Relaxed structures: Fm-3m HoTe(100) on I4/mcm Ta2Si(112)

7 cells of HoTe(100) on 3 of Ta2Si(112), with [01-3] along [1-31]; the film is strained by +4.8% and −3.5% in the plane and +0.2% along its normal. The learned potential PET-MAD placed the film on the substrate, for up to three pairs of terminations. DFT then relaxed up to 6 Å on each side of the interface, with the rest of the substrate held and the rest of the film rigid, and the same atoms of each slab alone.

The interface (28 Ho, 36 Si, 72 Ta and 28 Te atoms), relaxed in r2SCAN+rVV10:
164
Lattice="5.0281 8.7009 0 -10.0563 8.7009 0 0 0 38.4" pbc="T T F"
Ta -3.119 6.528 7.296
Ta 1.909 6.528 7.296
Ta -3.119 15.229 7.296
Si -1.759 4.323 7.431
Si -6.786 8.729 7.431
Si -1.758 8.729 7.431
Si 3.271 8.729 7.431
Si -6.787 13.024 7.431
Si -1.759 13.024 7.431
Ta 0.794 3.595 7.806
Ta -9.261 9.467 7.807
Ta -4.233 9.467 7.807
Ta 0.795 9.467 7.807
Ta -4.234 12.296 7.806
Ta 0.794 12.296 7.806
Ta -5.597 6.526 8.402
Ta -0.569 6.526 8.402
Ta -5.597 15.227 8.402
Ta -1.897 2.177 8.976
Ta -6.925 10.878 8.976
Ta -1.897 10.878 8.976
Si -0.648 4.337 9.824
Ta -3.124 5.105 9.805
Ta 1.904 5.105 9.805
Ta -8.153 7.948 9.797
Ta -3.125 7.948 9.797
Ta 1.903 7.948 9.797
Si -5.677 8.718 9.822
Si -0.649 8.718 9.822
Si 4.379 8.718 9.822
Si -5.676 13.038 9.824
Si -0.648 13.038 9.824
Ta -3.124 13.806 9.805
Ta 0.715 2.176 10.503
Ta -4.313 10.877 10.503
Ta 0.715 10.877 10.503
Ta -5.714 6.528 11.298
Ta -0.686 6.527 11.298
Ta -5.714 15.228 11.298
Ta -1.89 3.55 11.979
Si -4.41 4.347 11.97
Si 0.619 4.347 11.97
Si -9.436 8.707 11.967
Si -4.408 8.707 11.967
Si 0.62 8.707 11.967
Ta -6.917 9.499 11.981
Ta -1.889 9.499 11.981
Ta 3.139 9.499 11.981
Ta -6.918 12.251 11.979
Ta -1.89 12.251 11.979
Si -4.41 13.048 11.97
Ta -3.141 6.526 12.672
Ta 1.888 6.526 12.672
Ta -3.14 15.227 12.672
Ta 0.585 2.175 13.427
Ta -4.444 10.876 13.427
Ta 0.584 10.876 13.427
Ta -5.663 5.107 14.142
Ta -0.644 5.097 14.149
Ta -5.668 7.949 14.15
Ta -0.632 7.941 14.138
Ta 4.387 7.958 14.143
Si -8.184 8.694 14.149
Si 1.879 8.699 14.144
Si -3.146 13.06 14.134
Ta -5.673 13.812 14.133
Si 1.869 4.348 14.154
Si -3.156 4.354 14.16
Si -3.153 8.699 14.153
Ta -6.896 10.867 14.848
Ta -1.865 2.18 14.878
Ta -1.862 10.886 14.863
Ta -3.19 6.534 15.641
Ta 1.838 6.525 15.634
Ta -3.19 15.219 15.625
Si -1.885 8.693 16.317
Ta -9.466 9.448 16.328
Ta -4.424 9.449 16.341
Ta 0.604 9.453 16.295
Ta -4.404 12.295 16.272
Ta 0.583 12.316 16.348
Si -6.899 13.044 16.301
Si -1.895 13.076 16.327
Ta 0.595 3.602 16.353
Si -1.9 4.365 16.358
Si -6.92 8.679 16.35
Si 3.121 8.696 16.361
Ta -5.636 15.23 17.041
Ta -5.616 6.501 17.094
Ta -0.601 6.503 17.097
Ta -2.018 10.907 17.749
Ta -1.937 2.191 17.783
Ta -6.932 10.875 17.775
Ta 1.858 5.115 18.375
Ta -3.17 7.988 18.43
Ta -3.183 13.86 18.416
Ta -3.139 5.014 18.522
Ta -8.244 7.993 18.489
Ta 1.81 7.986 18.513
Si -0.695 8.735 18.503
Si -5.684 13.025 18.482
Si -5.708 8.666 18.583
Si 4.324 8.7 18.616
Si -0.707 13.061 18.661
Si -0.603 4.339 18.757
Ta 0.574 10.891 18.903
Ta 0.713 2.103 18.96
Ta -4.398 10.867 19.139
Ho -5.763 15.119 20.281
Ho -1.004 6.776 20.415
Ho -5.122 6.385 20.461
Ho 2.824 10.367 20.88
Ho -6.691 9.565 21.06
Ho -2.326 12.255 21.095
Te -2.957 15.376 21.106
Te -3.531 8.958 21.259
Ho 1.581 4.351 21.389
Te 1.809 7.447 21.464
Te -2.787 4.668 21.624
Te -0.158 10.301 21.585
Te -5.512 12.297 21.592
Te 0.583 1.549 21.709
Ho 0.281 12.159 23.77
Ho -7.111 6.454 24.066
Ho -1.429 5.208 24.34
Ho -3.483 9.074 24.294
Ho 2.17 7.564 24.425
Ho 0.716 1.479 24.543
Te -6.42 9.544 24.521
Ho -5.603 12.675 24.475
Te 1.485 4.538 24.592
Te -2.643 12.096 24.551
Te -2.232 2.064 24.697
Te -4.958 15.761 24.711
Te -0.696 8.202 24.782
Te -4.233 6.163 24.869
Te 0.759 1.475 27.432
Te -1.396 5.204 27.432
Te -7.143 6.448 27.432
Te 2.195 7.69 27.432
Te -3.551 8.933 27.432
Te 0.04 11.419 27.432
Te -5.706 12.662 27.432
Ho -2.113 2.096 28.003
Ho 1.479 4.582 28.003
Ho -4.268 5.825 28.003
Ho -0.676 8.311 28.003
Ho -6.423 9.554 28.003
Ho -2.831 12.04 28.003
Ho -4.986 15.769 28.003
Ho 0.759 1.482 30.391
Ho -1.396 5.211 30.391
Ho -7.142 6.454 30.391
Ho 2.196 7.697 30.391
Ho -3.551 8.94 30.391
Ho 0.041 11.426 30.391
Ho -5.706 12.669 30.391
Te -2.115 2.104 31.111
Te 1.477 4.59 31.111
Te -4.269 5.833 31.111
Te -0.678 8.319 31.111
Te -6.424 9.562 31.111
Te -2.833 12.048 31.111
Te -4.988 15.777 31.111

The strained slab of Fm-3m HoTe(100) alone (28 Ho and 28 Te atoms), relaxed in r2SCAN+rVV10:
56
Lattice="5.0281 8.7009 0 -10.0563 8.7009 0 0 0 24" pbc="T T F"
Te 0.739 1.426 6.992
Te -1.42 5.148 7.003
Te -7.168 6.385 7.002
Te 2.169 7.628 6.994
Te -3.575 8.876 6.993
Te 0.022 11.373 6.998
Te -5.725 12.614 7.003
Ho -2.137 2.029 7.732
Ho 1.454 4.527 7.729
Ho -4.292 5.779 7.73
Ho -0.699 8.269 7.733
Ho -6.447 9.498 7.733
Ho -2.856 11.971 7.731
Ho -5.009 15.732 7.731
Ho 0.735 1.408 10.069
Ho -1.418 5.153 10.074
Ho -7.162 6.411 10.074
Ho 2.176 7.653 10.071
Ho -3.572 8.885 10.071
Ho 0.015 11.342 10.073
Ho -5.73 12.596 10.075
Te -2.133 2.052 10.715
Te 1.456 4.531 10.71
Te -4.293 5.767 10.711
Te -0.702 8.252 10.716
Te -6.446 9.504 10.717
Te -2.852 11.996 10.712
Te -5.013 15.707 10.713
Te 0.729 1.428 13.358
Te -1.426 5.157 13.358
Te -7.173 6.4 13.358
Te 2.166 7.643 13.358
Te -3.581 8.886 13.358
Te 0.011 11.372 13.358
Te -5.736 12.615 13.358
Ho -2.143 2.049 13.928
Ho 1.449 4.535 13.928
Ho -4.298 5.778 13.928
Ho -0.706 8.264 13.928
Ho -6.452 9.507 13.928
Ho -2.861 11.993 13.928
Ho -5.016 15.722 13.928
Ho 0.729 1.434 16.317
Ho -1.426 5.163 16.317
Ho -7.172 6.406 16.317
Ho 2.166 7.649 16.317
Ho -3.58 8.892 16.317
Ho 0.011 11.378 16.317
Ho -5.735 12.621 16.317
Te -2.144 2.056 17.037
Te 1.447 4.542 17.037
Te -4.299 5.785 17.037
Te -0.708 8.271 17.037
Te -6.454 9.514 17.037
Te -2.863 12 17.037
Te -5.018 15.729 17.037

The interface (28 Ho, 36 Si, 72 Ta and 28 Te atoms), relaxed in r2SCAN+rVV10:
164
Lattice="5.0281 8.7009 0 -10.0563 8.7009 0 0 0 38.4" pbc="T T F"
Si -1.731 4.392 7.139
Si -6.754 8.662 7.137
Si -1.726 8.662 7.137
Si 3.303 8.662 7.137
Si -6.759 13.092 7.139
Si -1.731 13.092 7.139
Ta 0.773 3.519 7.406
Ta -9.279 9.541 7.407
Ta -4.251 9.54 7.407
Ta 0.777 9.54 7.407
Ta -4.255 12.22 7.406
Ta 0.773 12.22 7.406
Ta -5.507 6.526 8.031
Ta -0.479 6.526 8.031
Ta -5.507 15.227 8.031
Ta -1.872 2.176 8.574
Ta -6.9 10.877 8.574
Ta -1.872 10.877 8.574
Si -0.645 4.323 9.399
Ta -3.144 5.106 9.361
Ta 1.884 5.106 9.361
Ta -8.171 7.946 9.357
Ta -3.143 7.946 9.357
Ta 1.885 7.946 9.357
Si -5.672 8.732 9.398
Si -0.644 8.732 9.398
Si 4.384 8.732 9.398
Si -5.673 13.024 9.399
Si -0.645 13.024 9.399
Ta -3.144 13.807 9.361
Ta 0.73 2.176 10.116
Ta -4.298 10.877 10.116
Ta 0.73 10.877 10.116
Ta -5.72 6.528 10.832
Ta -0.692 6.528 10.832
Ta -5.72 15.229 10.832
Ta -1.89 3.562 11.541
Si -4.408 4.359 11.543
Si 0.62 4.359 11.543
Si -9.434 8.694 11.542
Si -4.406 8.694 11.542
Si 0.622 8.694 11.542
Ta -6.917 9.488 11.544
Ta -1.889 9.488 11.544
Ta 3.139 9.488 11.544
Ta -6.918 12.262 11.541
Ta -1.89 12.262 11.541
Si -4.408 13.06 11.543
Ta -3.141 6.526 12.24
Ta 1.888 6.526 12.24
Ta -3.14 15.227 12.24
Ta 0.585 2.175 12.995
Ta -4.444 10.876 12.995
Ta 0.584 10.876 12.995
Si -3.16 4.351 13.708
Si 1.868 4.35 13.708
Ta -5.674 5.104 13.708
Ta -0.646 5.103 13.708
Ta -5.674 7.948 13.708
Ta -0.646 7.948 13.708
Ta 4.382 7.948 13.708
Si -8.188 8.701 13.708
Si -3.16 8.701 13.708
Si 1.868 8.701 13.708
Si -3.16 13.051 13.708
Ta -5.674 13.804 13.708
Ta -1.869 10.881 14.426
Ta -1.857 2.165 14.466
Ta -6.898 10.86 14.453
Ta -3.201 6.519 15.174
Ta 1.846 6.524 15.187
Ta -3.183 15.221 15.195
Ta 0.596 12.29 15.838
Ta 0.586 3.595 15.913
Si -1.898 4.375 15.899
Si -1.922 8.69 15.884
Ta -9.485 9.434 15.918
Ta -4.481 9.445 15.904
Ta 0.592 9.458 15.863
Ta -4.414 12.277 15.861
Si -6.916 13.059 15.895
Si -1.881 13.072 15.895
Si -6.964 8.664 15.96
Si 3.095 8.675 15.971
Ta -5.61 6.543 16.636
Ta -0.595 6.53 16.576
Ta -5.607 15.235 16.607
Ta -6.996 10.873 17.331
Ta -1.979 10.879 17.309
Ta -1.973 2.223 17.372
Ta -3.238 5.119 17.985
Ta 1.878 5.137 18.032
Si -0.66 8.759 18.04
Ta -3.144 13.807 18.038
Ta -3.205 8.056 18.081
Si -0.649 12.939 18.134
Si -5.635 12.951 18.102
Si -0.671 4.39 18.21
Ta -8.29 8.004 18.233
Si 4.312 8.77 18.242
Ta 1.787 7.995 18.256
Si -5.733 8.757 18.273
Ta 0.659 2.245 18.589
Ta 0.773 10.845 18.634
Ta -4.243 10.844 18.678
Ta -6.135 6.431 19.326
Ta -1.196 6.624 19.285
Ta -5.988 15.131 19.272
Ho -6.792 11.694 20.355
Ho -1.439 9.686 20.479
Ho -2.277 3.836 20.665
Ho 1.278 6.208 21.117
Ho 4.705 8.848 21.072
Ho -4.228 7.85 21.202
Ho -3.155 13.895 21.246
Te 1.645 9.586 21.311
Te -7.344 8.228 21.44
Te 0.515 3.079 21.566
Te -5.162 4.709 21.571
Te -4.007 10.925 21.598
Te -5.974 14.433 21.902
Te -1.572 6.741 21.963
Ho 1.873 9.531 24.432
Ho -5.234 4.679 24.538
Ho -7.429 8.291 24.487
Ho 0.446 3.214 24.571
Te -4.534 7.738 24.645
Te 4.75 8.872 24.609
Ho -3.843 10.798 24.601
Te 1.17 6.403 24.709
Ho -1.608 7.422 24.731
Te -3.103 13.906 24.693
Ho -6.013 14.469 24.741
Te -2.392 3.921 24.813
Te -0.925 10.347 24.794
Te -6.725 11.371 24.846
Te 0.487 3.299 27.592
Te -1.668 7.028 27.592
Te -7.414 8.271 27.592
Te 1.924 9.514 27.592
Te -3.823 10.757 27.592
Te -0.231 13.243 27.592
Te -5.978 14.486 27.592
Ho -2.385 3.92 28.163
Ho 1.207 6.406 28.163
Ho -4.539 7.649 28.163
Ho 4.799 8.892 28.163
Ho -0.948 10.135 28.163
Ho -6.694 11.378 28.163
Ho -3.103 13.864 28.163
Ho 0.487 3.306 30.552
Ho -1.667 7.035 30.552
Ho -7.414 8.278 30.552
Ho 1.924 9.521 30.552
Ho -3.822 10.764 30.552
Ho -0.231 13.25 30.552
Ho -5.977 14.492 30.552
Te -0.231 0.199 31.272
Te -2.386 3.928 31.272
Te 1.205 6.414 31.272
Te -4.541 7.657 31.272
Te -0.95 10.143 31.272
Te -6.696 11.386 31.272
Te -3.104 13.872 31.272

The interface (28 Ho, 36 Si, 72 Ta and 28 Te atoms), relaxed in r2SCAN+rVV10:
164
Lattice="5.0281 8.7009 0 -10.0563 8.7009 0 0 0 38.4" pbc="T T F"
Ta -1.964 2.181 6.916
Ta -6.992 10.882 6.916
Ta -1.964 10.882 6.916
Ta -3.292 6.527 7.758
Ta 1.736 6.527 7.758
Ta -3.292 15.228 7.758
Si -1.799 4.441 7.945
Si -6.828 8.615 7.934
Si -1.8 8.615 7.934
Si 3.228 8.615 7.934
Si -6.827 13.142 7.945
Si -1.799 13.142 7.945
Ta 0.725 3.577 8.136
Ta -9.335 9.48 8.146
Ta -4.307 9.48 8.146
Ta 0.721 9.48 8.146
Ta -4.303 12.278 8.136
Ta 0.725 12.278 8.136
Ta -5.636 6.53 8.937
Ta -0.607 6.53 8.937
Ta -5.636 15.231 8.937
Ta -1.942 2.178 9.559
Ta -6.97 10.879 9.559
Ta -1.942 10.879 9.559
Si -0.631 4.324 10.278
Ta -3.119 5.104 10.289
Ta 1.909 5.104 10.289
Ta -8.148 7.946 10.283
Ta -3.12 7.946 10.283
Ta 1.908 7.946 10.283
Si -5.662 8.73 10.28
Si -0.634 8.73 10.28
Si 4.394 8.73 10.28
Si -5.659 13.025 10.278
Si -0.631 13.025 10.278
Ta -3.119 13.804 10.289
Ta 0.688 2.175 10.964
Ta -4.34 10.876 10.964
Ta 0.688 10.876 10.964
Ta -5.729 6.526 11.79
Ta -0.7 6.526 11.79
Ta -5.729 15.227 11.79
Ta -1.91 3.597 12.453
Si -4.424 4.351 12.453
Si 0.604 4.351 12.453
Si -9.452 8.701 12.453
Si -4.424 8.701 12.453
Si 0.604 8.701 12.453
Ta -6.938 9.454 12.453
Ta -1.91 9.454 12.453
Ta 3.118 9.454 12.453
Ta -6.938 12.298 12.453
Ta -1.91 12.298 12.453
Si -4.424 13.051 12.453
Ta -3.141 6.526 13.166
Ta 1.888 6.526 13.166
Ta -3.14 15.227 13.166
Ta 0.585 2.175 13.921
Ta -4.444 10.876 13.921
Ta 0.584 10.876 13.921
Si -3.166 4.362 14.63
Si 1.865 4.362 14.63
Ta -5.681 5.107 14.643
Ta -0.651 5.129 14.617
Ta -5.68 7.944 14.634
Ta 4.366 7.943 14.635
Si -8.202 8.69 14.635
Si -3.17 8.7 14.648
Si 1.848 8.701 14.648
Si -3.158 13.046 14.63
Ta -5.672 13.806 14.634
Ta -0.657 7.966 14.67
Ta -1.879 2.179 15.334
Ta -6.914 10.876 15.331
Ta -1.874 10.866 15.373
Ta -3.23 6.532 16.124
Ta 1.776 6.534 16.121
Ta -3.226 15.205 16.109
Ta 0.627 3.586 16.785
Si -1.873 4.414 16.769
Si -6.939 8.657 16.803
Si 3.121 8.657 16.813
Ta -4.429 9.438 16.835
Ta -9.452 9.452 16.81
Ta -4.41 12.278 16.777
Ta 0.628 12.3 16.805
Si -1.888 13.046 16.807
Si -6.921 13.08 16.792
Si -1.914 8.691 16.863
Ta 0.611 9.444 16.873
Ta -5.683 6.511 17.581
Ta -5.673 15.199 17.596
Ta -0.634 6.566 17.651
Ta -2.013 2.204 18.05
Ta -7.07 10.882 18.101
Ta -2.114 10.881 18.221
Ta -3.235 13.95 18.824
Si -0.692 4.297 18.945
Ta -3.215 5.202 18.851
Ta 1.797 7.781 18.933
Ta 1.935 5.04 18.962
Ta -3.206 7.949 18.995
Ta -8.239 7.986 18.979
Si -5.766 8.767 19.001
Si 4.266 8.767 18.992
Si -0.72 13.01 19.037
Si -0.708 8.802 19.131
Si -5.584 12.925 19.066
Ho 0.959 10.935 20.125
Ho 0.667 2.181 20.174
Ho -5.702 15.279 20.867
Ho -6.155 6.502 20.953
Ho -0.112 5.783 21.216
Te -3.071 6.357 21.463
Te -4.68 9.6 21.63
Ho -3.968 12.468 21.736
Ho -1.673 9.218 21.782
Te -7.504 12.899 21.775
Te 1.468 8.333 21.867
Te -8.462 8.426 21.86
Te -1.523 3.007 22.186
Te -0.957 12.164 22.151
Ho -2.791 5.078 24.169
Ho -3.436 15.488 24.368
Ho -4.818 9.439 24.636
Ho -0.532 1.817 24.725
Ho -7.036 13.199 24.662
Ho 0.938 8.085 24.756
Te -2.002 8.551 24.918
Ho -1.32 11.585 24.917
Te -5.524 6.27 25.021
Te -4.157 12.473 24.955
Te 0.086 5.041 25.104
Te 3.833 7.481 25.143
Te -7.687 10.044 25.18
Te 1.582 11.052 25.289
Te -0.533 1.923 27.797
Te -2.688 5.652 27.797
Te 0.904 8.138 27.797
Te -4.843 9.381 27.797
Te -1.251 11.867 27.797
Te -6.998 13.11 27.797
Te -3.406 15.596 27.797
Ho 0.187 5.03 28.368
Ho -5.559 6.273 28.368
Ho 3.779 7.516 28.368
Ho -1.968 8.759 28.368
Ho -7.714 10.002 28.368
Ho 1.624 11.245 28.368
Ho -4.123 12.488 28.368
Ho -0.532 1.929 30.757
Ho -2.687 5.658 30.757
Ho 0.904 8.144 30.757
Ho -4.842 9.387 30.757
Ho -1.251 11.873 30.757
Ho -6.997 13.116 30.757
Ho -3.406 15.602 30.757
Te 0.186 5.037 31.477
Te -5.561 6.28 31.477
Te 3.777 7.523 31.477
Te -1.969 8.766 31.477
Te -7.716 10.009 31.477
Te 1.622 11.252 31.477
Te -4.124 12.495 31.477
